Relaxed structures from a DFT study of interstitial He at the antiphase boundary on (110) in AlAs (F-43m)

They can include metastable forms and reference structures, such as a clean host or a free molecule. Learned potentials proposed many of the starting structures, and made any amorphous part.

A guest at one site (Al108As108He), relaxed in r2SCAN:
217
Lattice="0 11.3577 0 -12.0466 0 0 0 0 36.3408" pbc="T T T"
Al -10.039 3.056 0.897
Al -6.023 3.056 0.898
Al -2.008 3.056 0.897
As -8.031 4.474 0.883
As -4.015 4.474 0.883
As 0 4.474 0.88
Al -10.039 8.734 0.898
Al -6.023 8.734 0.898
Al -2.008 8.734 0.898
As -8.031 10.152 0.883
As -4.016 10.152 0.883
As 0 10.152 0.884
Al -8.031 0.219 2.88
Al -4.016 0.219 2.88
Al 0 0.218 2.882
As -10.039 1.635 2.915
As -6.023 1.636 2.917
As -2.008 1.635 2.915
Al -8.031 5.897 2.882
Al -4.015 5.897 2.882
Al 0 5.897 2.877
As -10.039 7.314 2.917
As -6.023 7.313 2.917
As -2.008 7.314 2.917
Al -10.038 3.076 4.919
Al -6.023 3.077 4.923
Al -2.009 3.076 4.919
As -8.031 4.482 4.874
As -4.015 4.482 4.874
As 0 4.48 4.867
Al -10.037 8.759 4.92
Al -6.023 8.756 4.92
Al -2.009 8.759 4.92
As -8.029 10.162 4.872
As -4.017 10.162 4.872
As 0 10.162 4.875
As -10.037 1.541 6.88
As -6.023 1.544 6.887
As -2.01 1.541 6.88
As -10.033 7.227 6.882
As -6.023 7.22 6.881
As -2.014 7.227 6.882
Al -8.029 0.083 6.976
Al -4.017 0.083 6.976
Al 0 0.083 6.979
Al -8.03 5.761 6.977
Al -4.017 5.761 6.977
Al 0 5.779 6.955
Al 0 4.198 8.93
As -10.033 2.712 9.041
As -2.014 2.712 9.041
Al -8.031 4.173 8.958
Al -4.016 4.173 8.959
As -10.037 8.393 9.049
As -6.023 8.384 9.049
As -2.009 8.393 9.049
Al -8.027 9.847 8.954
Al -4.02 9.847 8.954
Al 0 9.85 8.961
As -6.023 2.714 9.052
Al -10.006 1.153 11.019
Al -6.023 1.183 11.017
Al -2.041 1.153 11.019
He 0 2.623 11.004
Al -10.039 6.862 11.017
Al -6.023 6.851 11.016
Al -2.008 6.862 11.017
As -8.034 5.45 11.066
As -4.013 5.45 11.066
As 0 5.465 11.062
As -8.012 11.112 11.066
As -4.035 11.112 11.066
As 0 11.119 11.067
As -10.033 2.618 13.032
As -6.023 2.621 13.024
As -2.014 2.618 13.032
As -10.037 8.298 13.026
As -6.023 8.289 13.026
As -2.01 8.298 13.027
Al -8.032 4.036 13.062
Al -4.015 4.036 13.062
Al 0 4.06 13.089
Al -8.027 9.709 13.067
Al -4.02 9.709 13.067
Al 0 9.712 13.06
Al -10.036 1.2 15.047
Al -6.023 1.2 15.044
Al -2.011 1.2 15.047
Al -10.033 6.884 15.048
Al -6.023 6.875 15.048
Al -2.014 6.884 15.048
As -8.031 5.459 15.061
As -4.016 5.459 15.061
As 0 5.474 15.079
As -8.03 11.138 15.061
As -4.017 11.138 15.061
As 0 11.14 15.058
As -10.039 2.618 17.063
As -6.023 2.619 17.059
As -2.008 2.618 17.063
Al -8.031 4.039 17.061
Al -4.015 4.039 17.061
Al 0 4.038 17.068
As -10.038 8.301 17.063
As -6.023 8.297 17.061
As -2.009 8.301 17.063
Al -8.029 9.719 17.062
Al -4.017 9.719 17.062
Al 0 9.722 17.058
Al -10.039 1.2 19.077
Al -6.023 1.201 19.076
Al -2.008 1.2 19.077
As -8.031 5.461 19.06
As -4.016 5.461 19.06
As 0 5.462 19.064
Al -10.038 6.879 19.076
Al -6.023 6.878 19.076
Al -2.008 6.879 19.076
As -8.031 11.14 19.061
As -4.016 11.14 19.061
As 0 11.139 19.06
As -10.039 2.621 21.096
As -6.023 2.621 21.094
As -2.008 2.621 21.096
Al -8.031 4.038 21.059
Al -4.015 4.038 21.059
Al 0 4.038 21.061
As -10.039 8.3 21.095
As -6.023 8.3 21.094
As -2.008 8.3 21.095
Al -8.031 9.717 21.059
Al -4.016 9.717 21.059
Al 0 9.716 21.058
Al -10.039 1.179 23.099
Al -6.023 1.179 23.098
Al -2.008 1.179 23.099
As -8.031 5.453 23.05
As -4.016 5.453 23.05
As 0 5.453 23.052
Al -10.039 6.858 23.099
Al -6.023 6.858 23.099
Al -2.008 6.858 23.099
As -8.031 11.132 23.05
As -4.016 11.132 23.05
As 0 11.132 23.05
As -10.039 2.713 25.061
As -6.023 2.713 25.061
As -2.008 2.713 25.061
As -10.039 8.392 25.061
As -6.023 8.392 25.061
As -2.008 8.392 25.061
Al -8.031 4.173 25.153
Al -4.016 4.173 25.153
Al 0 4.173 25.153
Al -8.031 9.852 25.153
Al -4.016 9.852 25.153
Al 0 9.852 25.153
Al -8.031 0.082 27.133
Al -4.016 0.082 27.133
Al 0 0.082 27.133
Al -8.031 5.761 27.133
Al -4.016 5.761 27.133
Al 0 5.761 27.133
As -10.039 1.542 27.225
As -6.023 1.542 27.225
As -2.008 1.542 27.225
As -10.039 7.221 27.225
As -6.023 7.221 27.225
As -2.008 7.221 27.225
Al -10.039 3.076 29.187
Al -6.023 3.076 29.187
Al -2.008 3.076 29.187
As -8.031 4.481 29.236
As -4.016 4.481 29.236
As 0 4.481 29.235
Al -10.039 8.755 29.187
Al -6.023 8.755 29.187
Al -2.008 8.755 29.187
As -8.031 10.16 29.236
As -4.016 10.16 29.236
As 0 10.159 29.236
Al -8.031 0.217 31.227
Al -4.016 0.217 31.227
Al 0 0.217 31.227
As -10.039 1.634 31.191
As -6.023 1.634 31.192
As -2.008 1.634 31.191
Al -8.031 5.896 31.227
Al -4.016 5.896 31.227
Al 0 5.896 31.227
As -10.039 7.313 31.191
As -6.023 7.313 31.191
As -2.008 7.313 31.191
Al -10.039 3.055 33.209
Al -6.023 3.055 33.21
Al -2.008 3.055 33.209
As -8.031 4.473 33.225
As -4.016 4.473 33.225
As 0 4.473 33.224
Al -10.039 8.734 33.21
Al -6.023 8.734 33.21
Al -2.008 8.734 33.21
As -8.031 10.152 33.225
As -4.016 10.152 33.225
As 0 10.152 33.225
Al -8.031 0.215 35.224
Al -4.016 0.215 35.224
Al 0 0.215 35.225
As -10.039 1.635 35.224
As -6.023 1.636 35.225
As -2.008 1.635 35.224
Al -8.031 5.894 35.224
Al -4.016 5.894 35.224
Al 0 5.895 35.223
As -10.039 7.315 35.224
As -6.023 7.314 35.224
As -2.008 7.315 35.224

A guest at one site (Al108As108He), relaxed in r2SCAN:
217
Lattice="0 11.3577 0 -12.0466 0 0 0 0 36.3408" pbc="T T T"
Al -10.039 3.057 0.905
Al -6.024 3.057 0.905
Al -2.008 3.057 0.905
As -8.031 4.475 0.89
As -4.016 4.475 0.89
As 0 4.475 0.89
Al -10.039 8.736 0.905
Al -6.023 8.736 0.905
Al -2.008 8.736 0.905
As -8.031 10.154 0.89
As -4.016 10.154 0.89
As 0 10.154 0.89
Al -8.031 0.219 2.887
Al -4.016 0.22 2.888
Al 0 0.219 2.887
As -10.039 1.636 2.923
As -6.024 1.636 2.924
As -2.008 1.636 2.924
Al -8.031 5.898 2.887
Al -4.016 5.898 2.888
Al 0 5.898 2.887
As -10.039 7.315 2.923
As -6.023 7.315 2.923
As -2.008 7.315 2.923
Al -10.039 3.078 4.926
Al -6.024 3.078 4.928
Al -2.008 3.078 4.927
As -8.031 4.483 4.879
As -4.016 4.483 4.879
As 0 4.483 4.879
Al -10.039 8.757 4.927
Al -6.023 8.757 4.927
Al -2.008 8.757 4.927
As -8.031 10.161 4.879
As -4.016 10.162 4.879
As 0 10.161 4.879
As -10.039 1.544 6.887
As -6.024 1.544 6.889
As -2.008 1.544 6.889
As -10.039 7.223 6.89
As -6.023 7.223 6.889
As -2.008 7.223 6.889
Al -8.031 0.084 6.981
Al -4.016 0.084 6.981
Al 0 0.084 6.981
Al -8.031 5.763 6.981
Al -4.016 5.763 6.981
Al 0 5.763 6.981
As -10.039 2.715 9.05
Al -8.031 4.175 8.961
Al -4.016 4.174 8.962
Al 0 4.175 8.961
Al -8.031 9.854 8.961
Al -4.016 9.854 8.962
Al -0.001 9.854 8.961
As -6.024 2.715 9.053
As -2.008 2.715 9.053
As -10.039 8.394 9.053
As -6.023 8.394 9.053
As -2.008 8.394 9.053
Al -10.039 1.18 11.009
Al -6.024 1.181 11.016
Al -2.008 1.181 11.016
Al -10.039 6.86 11.016
Al -6.023 6.859 11.015
Al -2.009 6.859 11.015
As -8.031 5.456 11.063
As -4.016 5.454 11.064
As 0 5.456 11.063
As -8.031 11.133 11.064
As -4.016 11.135 11.064
As 0 11.133 11.064
As -10.039 2.624 13.009
As -6.024 2.625 13.02
As -2.008 2.625 13.02
As -10.039 8.301 13.021
As -6.021 8.3 13.019
As -2.011 8.3 13.019
Al -8.032 4.041 13.055
Al -4.016 4.041 13.057
Al 0 4.041 13.055
Al -8.028 9.714 13.053
Al -4.016 9.72 13.056
Al -0.003 9.714 13.053
Al -10.039 1.184 15.011
Al -6.024 1.205 15.038
Al -2.008 1.205 15.038
Al -10.039 6.883 15.042
Al -6.021 6.884 15.041
Al -2.01 6.884 15.041
As -8.026 11.136 15.05
As -0.006 11.136 15.049
As -8.03 5.466 15.053
As -4.016 5.463 15.057
As -0.001 5.466 15.053
As -4.016 11.148 15.05
As -10.039 2.591 17.013
As -6.021 2.621 17.057
As -2.011 2.621 17.057
Al -8.024 4.045 17.051
Al -4.016 4.045 17.058
Al -0.007 4.045 17.051
As -10.039 8.306 17.056
As -6.018 8.31 17.052
As -2.014 8.31 17.052
Al -8.03 9.724 17.056
Al -4.016 9.734 17.052
Al -0.002 9.724 17.056
Al -10.039 1.192 19.076
Al -6.024 1.206 19.076
Al -2.008 1.206 19.076
He -10.039 4.033 19.072
As -7.99 5.495 19.061
As -4.016 5.465 19.06
As -0.041 5.495 19.061
Al -10.039 6.895 19.076
Al -6.001 6.906 19.075
Al -2.031 6.906 19.075
As -8.028 11.139 19.06
As -4.016 11.146 19.06
As -0.004 11.139 19.06
As -10.039 2.595 21.141
As -6.02 2.622 21.099
As -2.011 2.622 21.099
Al -8.023 4.043 21.07
Al -4.016 4.043 21.061
Al -0.009 4.043 21.07
As -10.039 8.308 21.1
As -6.018 8.311 21.103
As -2.014 8.311 21.103
Al -8.029 9.721 21.063
Al -4.016 9.732 21.067
Al -0.002 9.721 21.063
Al -10.039 1.163 23.131
Al -6.024 1.184 23.107
Al -2.008 1.184 23.107
As -8.029 5.459 23.06
As -4.016 5.456 23.054
As -0.002 5.459 23.06
Al -10.039 6.862 23.104
Al -6.021 6.864 23.104
Al -2.01 6.864 23.104
As -8.026 11.128 23.061
As -4.016 11.14 23.061
As -0.006 11.128 23.061
As -10.039 2.713 25.077
As -6.024 2.718 25.069
As -2.007 2.718 25.069
As -10.039 8.394 25.068
As -6.021 8.393 25.07
As -2.01 8.393 25.07
Al -8.032 4.176 25.162
Al -4.016 4.177 25.158
Al 0.001 4.176 25.162
Al -8.029 9.851 25.163
Al -4.016 9.855 25.161
Al -0.003 9.851 25.163
Al -8.031 0.084 27.142
Al -4.016 0.086 27.141
Al 0 0.084 27.142
Al -8.032 5.764 27.142
Al -4.016 5.762 27.141
Al 0 5.764 27.142
As -10.039 1.544 27.239
As -6.024 1.545 27.232
As -2.007 1.545 27.232
As -10.039 7.223 27.233
As -6.023 7.222 27.234
As -2.009 7.222 27.234
Al -10.039 3.079 29.199
Al -6.024 3.078 29.195
Al -2.008 3.078 29.195
As -8.031 4.483 29.244
As -4.016 4.482 29.243
As 0 4.483 29.244
Al -10.039 8.758 29.195
Al -6.023 8.757 29.195
Al -2.008 8.757 29.195
As -8.031 10.162 29.244
As -4.016 10.162 29.243
As -0.001 10.162 29.244
Al -8.031 0.219 31.235
Al -4.016 0.22 31.235
Al 0 0.219 31.235
As -10.039 1.636 31.201
As -6.024 1.636 31.199
As -2.008 1.636 31.199
Al -8.031 5.899 31.235
Al -4.016 5.898 31.235
Al 0 5.899 31.235
As -10.039 7.315 31.199
As -6.023 7.315 31.199
As -2.008 7.315 31.199
Al -10.039 3.057 33.218
Al -6.024 3.057 33.217
Al -2.008 3.057 33.217
As -8.031 4.475 33.233
As -4.016 4.475 33.232
As 0 4.475 33.233
Al -10.039 8.736 33.217
Al -6.023 8.736 33.217
Al -2.008 8.736 33.217
As -8.031 10.154 33.233
As -4.016 10.154 33.232
As 0 10.154 33.233
Al -8.031 0.217 35.232
Al -4.016 0.217 35.232
Al 0 0.217 35.232
As -10.039 1.637 35.232
As -6.024 1.637 35.232
As -2.008 1.637 35.232
Al -8.031 5.896 35.232
Al -4.016 5.896 35.232
Al 0 5.896 35.232
As -10.039 7.316 35.232
As -6.023 7.316 35.232
As -2.008 7.316 35.232

A guest at one site (Al108As108He), relaxed in r2SCAN:
217
Lattice="0 11.3577 0 -12.0466 0 0 0 0 36.3408" pbc="T T T"
Al -10.039 3.058 0.904
Al -6.024 3.058 0.904
Al -2.008 3.058 0.904
As -8.031 4.476 0.889
As -4.016 4.476 0.889
As 0 4.476 0.889
Al -10.039 8.737 0.904
Al -6.024 8.737 0.904
Al -2.008 8.737 0.904
As -8.031 10.155 0.889
As -4.016 10.155 0.889
As 0 10.155 0.889
Al -8.031 0.221 2.887
Al -4.016 0.221 2.887
Al 0 0.221 2.887
As -10.039 1.637 2.923
As -6.023 1.638 2.923
As -2.008 1.638 2.923
Al -8.031 5.899 2.887
Al -4.016 5.9 2.887
Al 0 5.899 2.887
As -10.039 7.316 2.922
As -6.024 7.316 2.923
As -2.008 7.316 2.923
Al -10.039 3.079 4.928
Al -6.023 3.079 4.927
Al -2.008 3.079 4.927
As -8.031 4.484 4.878
As -4.016 4.484 4.879
As 0 4.484 4.878
Al -10.039 8.759 4.926
Al -6.024 8.758 4.927
Al -2.008 8.758 4.927
As -8.031 10.163 4.879
As -4.016 10.163 4.879
As 0 10.163 4.879
As -10.039 1.545 6.89
As -6.023 1.545 6.89
As -2.008 1.545 6.89
As -10.039 7.224 6.887
As -6.024 7.224 6.889
As -2.008 7.224 6.889
Al -8.031 0.085 6.981
Al -4.016 0.085 6.981
Al -0.001 0.085 6.981
Al -8.031 5.764 6.98
Al -4.016 5.765 6.981
Al 0 5.764 6.98
Al -8.032 4.176 8.961
Al -4.016 4.177 8.962
Al 0 4.176 8.961
As -10.039 8.395 9.05
Al -8.031 9.855 8.962
Al -4.016 9.854 8.962
Al -0.001 9.855 8.962
As -10.039 2.716 9.054
As -6.023 2.717 9.053
As -2.009 2.717 9.053
As -6.024 8.394 9.054
As -2.008 8.394 9.054
Al -10.039 1.185 11.019
Al -6.022 1.183 11.015
Al -2.01 1.183 11.015
Al -10.039 6.858 11.007
Al -6.024 6.86 11.016
Al -2.008 6.86 11.016
As -8.032 5.454 11.064
As -4.016 5.455 11.067
As -0.001 5.454 11.064
As -8.03 11.138 11.062
As -4.016 11.134 11.064
As -0.001 11.138 11.063
As -10.039 2.624 13.025
As -6.022 2.622 13.022
As -2.01 2.622 13.022
As -10.039 8.318 12.999
As -6.023 8.301 13.021
As -2.008 8.301 13.021
Al -8.029 4.04 13.058
Al -4.016 4.04 13.059
Al -0.003 4.04 13.057
Al -8.025 9.725 13.054
Al -4.016 9.717 13.055
Al -0.006 9.725 13.054
Al -10.039 1.2 15.045
Al -6.02 1.195 15.036
Al -2.012 1.195 15.036
Al -10.039 6.907 15.007
Al -6.023 6.88 15.041
Al -2.008 6.88 15.041
As -8.025 5.462 15.052
As -4.016 5.462 15.059
As -0.006 5.462 15.052
As -8.03 11.141 15.057
As -4.016 11.133 15.056
As -0.002 11.141 15.057
As -10.039 2.612 17.06
As -6.004 2.602 17.06
As -2.028 2.602 17.06
Al -7.996 4.017 17.06
Al -4.016 4.046 17.06
Al -0.035 4.017 17.06
He -10.039 5.466 17.06
As -10.039 8.311 17.06
As -6.026 8.297 17.06
As -2.006 8.297 17.06
Al -8.031 9.724 17.06
Al -4.016 9.714 17.06
Al -0.001 9.724 17.06
Al -10.039 1.2 19.076
Al -6.02 1.195 19.084
Al -2.012 1.195 19.084
As -8.025 5.462 19.069
As -4.016 5.463 19.062
As -0.006 5.463 19.068
Al -10.039 6.908 19.114
Al -6.023 6.88 19.08
Al -2.008 6.88 19.08
As -8.03 11.14 19.064
As -4.016 11.132 19.064
As -0.001 11.141 19.064
As -10.039 2.624 21.095
As -6.022 2.621 21.098
As -2.009 2.622 21.099
Al -8.029 4.04 21.062
Al -4.016 4.039 21.061
Al -0.003 4.04 21.062
As -10.039 8.318 21.123
As -6.023 8.301 21.1
As -2.008 8.301 21.1
Al -8.025 9.725 21.067
Al -4.016 9.717 21.066
Al -0.007 9.725 21.066
Al -10.039 1.185 23.101
Al -6.022 1.184 23.105
Al -2.01 1.184 23.105
As -8.031 5.454 23.056
As -4.016 5.455 23.054
As 0 5.454 23.056
Al -10.039 6.857 23.113
Al -6.024 6.86 23.104
Al -2.007 6.859 23.104
As -8.03 11.139 23.058
As -4.016 11.135 23.056
As -0.002 11.139 23.058
As -10.039 2.716 25.066
As -6.023 2.718 25.068
As -2.009 2.718 25.068
As -10.039 8.395 25.07
As -6.023 8.394 25.066
As -2.008 8.394 25.066
Al -8.032 4.176 25.16
Al -4.016 4.178 25.158
Al 0 4.176 25.16
Al -8.031 9.855 25.158
Al -4.016 9.854 25.158
Al -0.001 9.855 25.159
Al -8.031 0.085 27.139
Al -4.016 0.085 27.139
Al -0.001 0.085 27.139
Al -8.032 5.764 27.14
Al -4.016 5.765 27.139
Al 0 5.765 27.14
As -10.039 1.544 27.23
As -6.023 1.545 27.231
As -2.008 1.545 27.231
As -10.039 7.224 27.234
As -6.024 7.224 27.231
As -2.008 7.224 27.231
Al -10.039 3.079 29.193
Al -6.023 3.079 29.193
Al -2.008 3.079 29.193
As -8.031 4.484 29.242
As -4.016 4.484 29.241
As 0 4.484 29.242
Al -10.039 8.759 29.195
Al -6.024 8.758 29.193
Al -2.008 8.758 29.193
As -8.031 10.163 29.242
As -4.016 10.163 29.242
As 0 10.163 29.242
Al -8.031 0.221 31.234
Al -4.016 0.221 31.233
Al 0 0.221 31.234
As -10.039 1.637 31.197
As -6.023 1.637 31.197
As -2.008 1.637 31.197
Al -8.031 5.899 31.233
Al -4.016 5.899 31.233
Al 0 5.899 31.233
As -10.039 7.316 31.198
As -6.024 7.316 31.197
As -2.008 7.316 31.197
Al -10.039 3.058 33.216
Al -6.023 3.058 33.216
Al -2.008 3.058 33.216
As -8.031 4.476 33.231
As -4.016 4.476 33.231
As 0 4.476 33.231
Al -10.039 8.737 33.216
Al -6.024 8.737 33.216
Al -2.008 8.737 33.216
As -8.031 10.155 33.231
As -4.016 10.155 33.231
As 0 10.155 33.231
Al -8.031 0.218 35.231
Al -4.016 0.218 35.231
Al 0 0.218 35.231
As -10.039 1.639 35.231
As -6.024 1.639 35.231
As -2.008 1.639 35.231
Al -8.031 5.897 35.23
Al -4.016 5.897 35.231
Al 0 5.897 35.23
As -10.039 7.317 35.231
As -6.024 7.317 35.231
As -2.008 7.317 35.231
